Relaxed surfaces of NiGe4Cu11 (P21/m)

Miller indices refer to the conventional cell with roughly a = 10.6 Å, b = 4.2 Å, c = 9.1 Å, beta = 90.1°. A slab's termination, or an adsorbate's site, needn't be the most stable one. Unless it was free, the lattice is the bulk crystal's, which may come from another functional.

A (001) slab with H added as an adsorbate (44 Cu, 16 Ge, 1 H and 4 Ni atoms), relaxed in r2SCAN with the first 32 atoms held:
65
Lattice="8.321 0 0 0 10.3569 0 0 0 21.8366" pbc="T T F"
Ge 3.12 1.297 5.868
Ge 7.281 1.297 5.868
Cu 3.12 3.872 5.944
Cu 7.281 3.872 5.944
Ge 3.12 6.458 5.868
Ge 7.281 6.458 5.868
Cu 3.12 9.062 5.954
Cu 7.281 9.062 5.954
Cu 1.04 0.023 6.594
Cu 5.201 0.023 6.594
Cu 1.04 2.569 6.606
Cu 5.201 2.569 6.606
Cu 1.04 5.186 6.592
Cu 5.201 5.186 6.592
Cu 1.04 7.734 6.583
Cu 5.201 7.734 6.583
Cu 3.12 2.59 8.094
Cu 7.281 2.59 8.094
Cu 3.12 5.176 8.082
Cu 7.281 5.176 8.082
Cu 3.12 7.767 8.094
Cu 7.281 7.767 8.094
Cu 3.12 10.334 8.104
Cu 7.281 10.334 8.104
Ge 1.04 9.052 8.846
Ge 5.201 9.052 8.846
Cu 1.04 1.294 8.908
Cu 5.201 1.294 8.908
Ge 1.04 3.883 8.911
Ge 5.201 3.883 8.911
Cu 1.04 6.463 8.891
Cu 5.201 6.463 8.891
Ni 3.126 3.898 10.325
Ni 7.275 3.883 10.311
Cu 3.124 9.04 10.416
Cu 7.277 9.051 10.402
Ge 3.12 1.357 10.512
Ge 7.284 1.359 10.501
Ge 3.123 6.398 10.47
Ge 7.286 6.397 10.498
Cu 1.047 5.154 11.144
Cu 1.048 7.767 11.112
Cu 5.2 7.764 11.127
Cu 1.04 10.341 11.113
Cu 5.198 10.341 11.118
Cu 1.042 2.613 11.151
Cu 5.198 2.613 11.157
Cu 5.202 5.158 11.16
Cu 3.122 2.639 12.707
Cu 7.275 2.639 12.694
Cu 3.142 5.147 12.74
Cu 7.307 5.186 12.717
Cu 7.308 7.742 12.7
Cu 3.145 7.787 12.739
Cu 3.121 10.322 12.694
Cu 7.274 10.325 12.681
Cu 1.034 1.287 13.276
Cu 5.203 1.287 13.277
Ni 1.089 6.474 13.278
Ni 5.241 6.472 13.253
Ge 1.024 9.023 13.349
Ge 1.022 3.922 13.368
Ge 5.231 3.945 13.384
Ge 5.232 9.001 13.364
H 2.647 6.468 13.761

A (001) slab with H added as an adsorbate (44 Cu, 16 Ge, 1 H and 4 Ni atoms), relaxed in r2SCAN with the first 32 atoms held:
65
Lattice="8.321 0 0 0 10.3569 0 0 0 21.8366" pbc="T T F"
Ge 1.04 3.965 5.934
Ge 5.201 3.965 5.934
Cu 1.04 1.286 6.013
Cu 5.201 1.286 6.013
Ni 1.04 6.478 6.049
Ni 5.201 6.478 6.049
Ge 1.04 8.983 5.958
Ge 5.201 8.983 5.958
Cu 3.12 2.646 6.634
Cu 7.281 2.646 6.634
Cu 3.12 10.319 6.648
Cu 7.281 10.319 6.648
Cu 3.12 5.18 6.651
Cu 7.281 5.18 6.651
Cu 3.12 7.75 6.669
Cu 7.281 7.75 6.669
Cu 1.04 2.596 8.125
Cu 5.201 2.596 8.125
Cu 1.04 5.186 8.144
Cu 5.201 5.186 8.144
Cu 1.04 0.009 8.159
Cu 5.201 0.009 8.159
Cu 1.04 7.737 8.179
Cu 5.201 7.737 8.179
Ge 3.12 1.365 8.895
Ge 7.281 1.365 8.895
Ge 3.12 6.396 8.923
Ge 7.281 6.396 8.923
Ni 3.12 3.875 9.033
Ni 7.281 3.875 9.033
Cu 3.12 9.065 8.966
Cu 7.281 9.065 8.966
Ge 1.04 3.886 10.437
Ge 5.201 3.883 10.443
Cu 1.04 1.315 10.482
Cu 5.201 1.313 10.462
Cu 1.04 6.444 10.516
Cu 5.201 6.447 10.494
Ge 1.04 9.054 10.543
Ge 5.201 9.055 10.51
Cu 3.122 0.012 11.161
Cu 7.28 0.012 11.161
Cu 3.121 2.57 11.226
Cu 7.281 2.57 11.226
Cu 3.123 5.178 11.231
Cu 7.279 5.178 11.231
Cu 3.122 7.756 11.171
Cu 7.279 7.756 11.171
Cu 5.201 0.025 12.721
Cu 5.201 7.741 12.736
Cu 1.04 0.028 12.752
Cu 1.04 2.536 12.802
Cu 5.201 2.597 12.778
Cu 1.04 5.221 12.815
Cu 5.201 5.161 12.793
Cu 1.04 7.74 12.768
Cu 3.135 9.065 13.325
Cu 7.266 9.065 13.325
Ge 3.15 1.257 13.433
Ge 7.251 1.257 13.433
Cu 3.093 3.874 13.403
Cu 7.308 3.874 13.403
Ge 3.151 6.5 13.423
Ge 7.25 6.5 13.423
H 1.04 3.878 13.823

A (001) slab with H added as an adsorbate (44 Cu, 16 Ge, 1 H and 4 Ni atoms), relaxed in r2SCAN with the first 32 atoms held:
65
Lattice="8.321 0 0 0 10.3569 0 0 0 21.8366" pbc="T T F"
Ge 3.12 1.297 5.868
Ge 7.281 1.297 5.868
Cu 3.12 3.872 5.944
Cu 7.281 3.872 5.944
Ge 3.12 6.458 5.868
Ge 7.281 6.458 5.868
Cu 3.12 9.062 5.954
Cu 7.281 9.062 5.954
Cu 1.04 0.023 6.594
Cu 5.201 0.023 6.594
Cu 1.04 2.569 6.606
Cu 5.201 2.569 6.606
Cu 1.04 5.186 6.592
Cu 5.201 5.186 6.592
Cu 1.04 7.734 6.583
Cu 5.201 7.734 6.583
Cu 3.12 2.59 8.094
Cu 7.281 2.59 8.094
Cu 3.12 5.176 8.082
Cu 7.281 5.176 8.082
Cu 3.12 7.767 8.094
Cu 7.281 7.767 8.094
Cu 3.12 10.334 8.104
Cu 7.281 10.334 8.104
Ge 1.04 9.052 8.846
Ge 5.201 9.052 8.846
Cu 1.04 1.294 8.908
Cu 5.201 1.294 8.908
Ge 1.04 3.883 8.911
Ge 5.201 3.883 8.911
Cu 1.04 6.463 8.891
Cu 5.201 6.463 8.891
Ni 3.125 3.852 10.338
Ni 7.276 3.871 10.314
Cu 3.123 9.109 10.428
Cu 7.278 9.095 10.403
Ge 3.124 1.371 10.49
Ge 7.283 1.371 10.51
Ge 3.119 6.411 10.481
Ge 7.282 6.407 10.457
Cu 1.042 5.163 11.116
Cu 5.196 5.163 11.121
Cu 1.04 7.777 11.082
Cu 5.197 7.778 11.087
Cu 1.045 10.356 11.144
Cu 5.203 0.001 11.159
Cu 1.042 2.619 11.181
Cu 5.206 2.616 11.198
Cu 7.274 7.758 12.646
Cu 7.309 2.638 12.743
Cu 3.12 5.173 12.688
Cu 7.274 5.184 12.664
Cu 3.12 7.769 12.672
Cu 7.312 10.337 12.729
Cu 3.137 2.663 12.771
Cu 3.14 10.304 12.777
Ni 1.031 6.481 13.208
Ni 5.203 6.481 13.212
Cu 1.078 1.293 13.338
Cu 5.243 1.292 13.316
Ge 1.018 8.946 13.346
Ge 1.013 4.018 13.367
Ge 5.228 4 13.378
Ge 5.227 8.964 13.356
H 2.814 1.309 13.759

A (001) slab with H added as an adsorbate (44 Cu, 16 Ge, 1 H and 4 Ni atoms), relaxed in r2SCAN with the first 32 atoms held:
65
Lattice="8.321 0 0 0 10.3569 0 0 0 21.8366" pbc="T T F"
Ge 1.04 3.965 5.934
Ge 5.201 3.965 5.934
Cu 1.04 1.286 6.013
Cu 5.201 1.286 6.013
Ni 1.04 6.478 6.049
Ni 5.201 6.478 6.049
Ge 1.04 8.983 5.958
Ge 5.201 8.983 5.958
Cu 3.12 2.646 6.634
Cu 7.281 2.646 6.634
Cu 3.12 10.319 6.648
Cu 7.281 10.319 6.648
Cu 3.12 5.18 6.651
Cu 7.281 5.18 6.651
Cu 3.12 7.75 6.669
Cu 7.281 7.75 6.669
Cu 1.04 2.596 8.125
Cu 5.201 2.596 8.125
Cu 1.04 5.186 8.144
Cu 5.201 5.186 8.144
Cu 1.04 0.009 8.159
Cu 5.201 0.009 8.159
Cu 1.04 7.737 8.179
Cu 5.201 7.737 8.179
Ge 3.12 1.365 8.895
Ge 7.281 1.365 8.895
Ge 3.12 6.396 8.923
Ge 7.281 6.396 8.923
Ni 3.12 3.875 9.033
Ni 7.281 3.875 9.033
Cu 3.12 9.065 8.966
Cu 7.281 9.065 8.966
Cu 1.04 1.296 10.426
Cu 5.2 1.296 10.426
Ge 1.044 3.872 10.453
Ge 5.196 3.872 10.453
Cu 1.036 6.469 10.479
Cu 5.204 6.469 10.479
Ge 1.042 9.074 10.535
Ge 5.198 9.074 10.535
Cu 3.12 0.015 11.211
Cu 7.281 0.022 11.201
Cu 7.281 2.564 11.216
Cu 3.12 5.196 11.207
Cu 7.281 5.183 11.215
Cu 3.12 7.754 11.189
Cu 7.281 7.762 11.199
Cu 3.12 2.558 11.266
Cu 1.046 2.566 12.738
Cu 5.195 2.566 12.738
Cu 1.034 5.191 12.746
Cu 5.206 5.191 12.746
Cu 1.051 0.044 12.758
Cu 5.189 0.044 12.758
Cu 1.035 7.742 12.759
Cu 5.206 7.742 12.759
Cu 3.12 3.908 13.349
Cu 3.12 9.053 13.335
Cu 7.281 9.076 13.348
Cu 7.281 3.872 13.365
Ge 3.12 6.471 13.444
Ge 7.281 6.462 13.435
Ge 7.281 1.305 13.456
Ge 3.12 1.29 13.597
H 3.12 1.4 15.141

A (001) slab (44 Cu, 16 Ge and 4 Ni atoms), relaxed in HSE06+D4 with the first 32 atoms held:
64
Lattice="8.321 0 0 0 10.3569 0 0 0 21.8366" pbc="T T F"
Ge 3.12 1.297 5.868
Ge 7.281 1.297 5.868
Cu 3.12 3.872 5.944
Cu 7.281 3.872 5.944
Ge 3.12 6.458 5.868
Ge 7.281 6.458 5.868
Cu 3.12 9.062 5.954
Cu 7.281 9.062 5.954
Cu 1.04 0.023 6.594
Cu 5.201 0.023 6.594
Cu 1.04 2.569 6.606
Cu 5.201 2.569 6.606
Cu 1.04 5.186 6.592
Cu 5.201 5.186 6.592
Cu 1.04 7.734 6.583
Cu 5.201 7.734 6.583
Cu 3.12 2.59 8.094
Cu 7.281 2.59 8.094
Cu 3.12 5.176 8.082
Cu 7.281 5.176 8.082
Cu 3.12 7.767 8.094
Cu 7.281 7.767 8.094
Cu 3.12 10.334 8.104
Cu 7.281 10.334 8.104
Ge 1.04 9.052 8.846
Ge 5.201 9.052 8.846
Cu 1.04 1.294 8.908
Cu 5.201 1.294 8.908
Ge 1.04 3.883 8.911
Ge 5.201 3.883 8.911
Cu 1.04 6.463 8.891
Cu 5.201 6.463 8.891
Ni 3.12 3.88 10.287
Ni 7.281 3.88 10.287
Ge 3.12 6.379 10.432
Ge 7.281 6.379 10.432
Cu 3.12 9.063 10.357
Cu 7.281 9.063 10.357
Ge 3.12 1.38 10.489
Ge 7.281 1.38 10.489
Cu 1.04 2.612 11.147
Cu 5.201 2.612 11.147
Cu 1.04 5.17 11.108
Cu 5.201 5.17 11.108
Cu 1.04 7.755 11.068
Cu 5.201 7.755 11.068
Cu 1.04 10.347 11.098
Cu 5.201 10.347 11.098
Cu 3.12 7.761 12.633
Cu 7.281 7.761 12.633
Cu 3.12 2.668 12.694
Cu 7.281 2.668 12.694
Cu 3.12 5.164 12.66
Cu 7.281 5.164 12.66
Cu 3.12 10.298 12.671
Cu 7.281 10.298 12.671
Ni 1.04 6.476 13.241
Ni 5.201 6.476 13.241
Cu 1.04 1.284 13.299
Cu 5.201 1.284 13.299
Ge 1.04 8.954 13.298
Ge 5.201 8.954 13.298
Ge 1.04 3.997 13.351
Ge 5.201 3.997 13.351

A (001) slab with H added as an adsorbate (44 Cu, 16 Ge, 1 H and 4 Ni atoms), relaxed in HSE06+D4 with the first 32 atoms held:
65
Lattice="8.321 0 0 0 10.3569 0 0 0 21.8366" pbc="T T F"
Ge 3.12 1.297 5.868
Ge 7.281 1.297 5.868
Cu 3.12 3.872 5.944
Cu 7.281 3.872 5.944
Ge 3.12 6.458 5.868
Ge 7.281 6.458 5.868
Cu 3.12 9.062 5.954
Cu 7.281 9.062 5.954
Cu 1.04 0.023 6.594
Cu 5.201 0.023 6.594
Cu 1.04 2.569 6.606
Cu 5.201 2.569 6.606
Cu 1.04 5.186 6.592
Cu 5.201 5.186 6.592
Cu 1.04 7.734 6.583
Cu 5.201 7.734 6.583
Cu 3.12 2.59 8.094
Cu 7.281 2.59 8.094
Cu 3.12 5.176 8.082
Cu 7.281 5.176 8.082
Cu 3.12 7.767 8.094
Cu 7.281 7.767 8.094
Cu 3.12 10.334 8.104
Cu 7.281 10.334 8.104
Ge 1.04 9.052 8.846
Ge 5.201 9.052 8.846
Cu 1.04 1.294 8.908
Cu 5.201 1.294 8.908
Ge 1.04 3.883 8.911
Ge 5.201 3.883 8.911
Cu 1.04 6.463 8.891
Cu 5.201 6.463 8.891
Ni 3.126 3.902 10.303
Ni 7.277 3.876 10.285
Ge 3.123 6.37 10.429
Cu 3.123 9.027 10.373
Cu 7.276 9.055 10.357
Ge 3.123 1.376 10.487
Ge 7.285 1.382 10.462
Ge 7.286 6.367 10.459
Cu 1.039 2.601 11.129
Cu 5.204 2.603 11.132
Cu 1.05 5.164 11.105
Cu 5.196 5.171 11.123
Cu 5.193 7.745 11.083
Cu 1.049 7.752 11.065
Cu 1.037 10.346 11.079
Cu 5.204 10.344 11.082
Cu 7.298 7.744 12.627
Cu 3.122 10.303 12.647
Cu 3.12 2.663 12.671
Cu 7.275 2.653 12.686
Cu 3.138 5.15 12.733
Cu 7.299 5.167 12.661
Cu 3.141 7.783 12.72
Cu 7.273 10.302 12.662
Cu 1.036 1.28 13.292
Cu 5.199 1.283 13.293
Ge 1.026 3.948 13.324
Ge 5.226 3.971 13.339
Ni 1.088 6.476 13.287
Ni 5.234 6.469 13.264
Ge 1.023 8.996 13.274
Ge 5.229 8.971 13.285
H 2.596 6.47 13.773
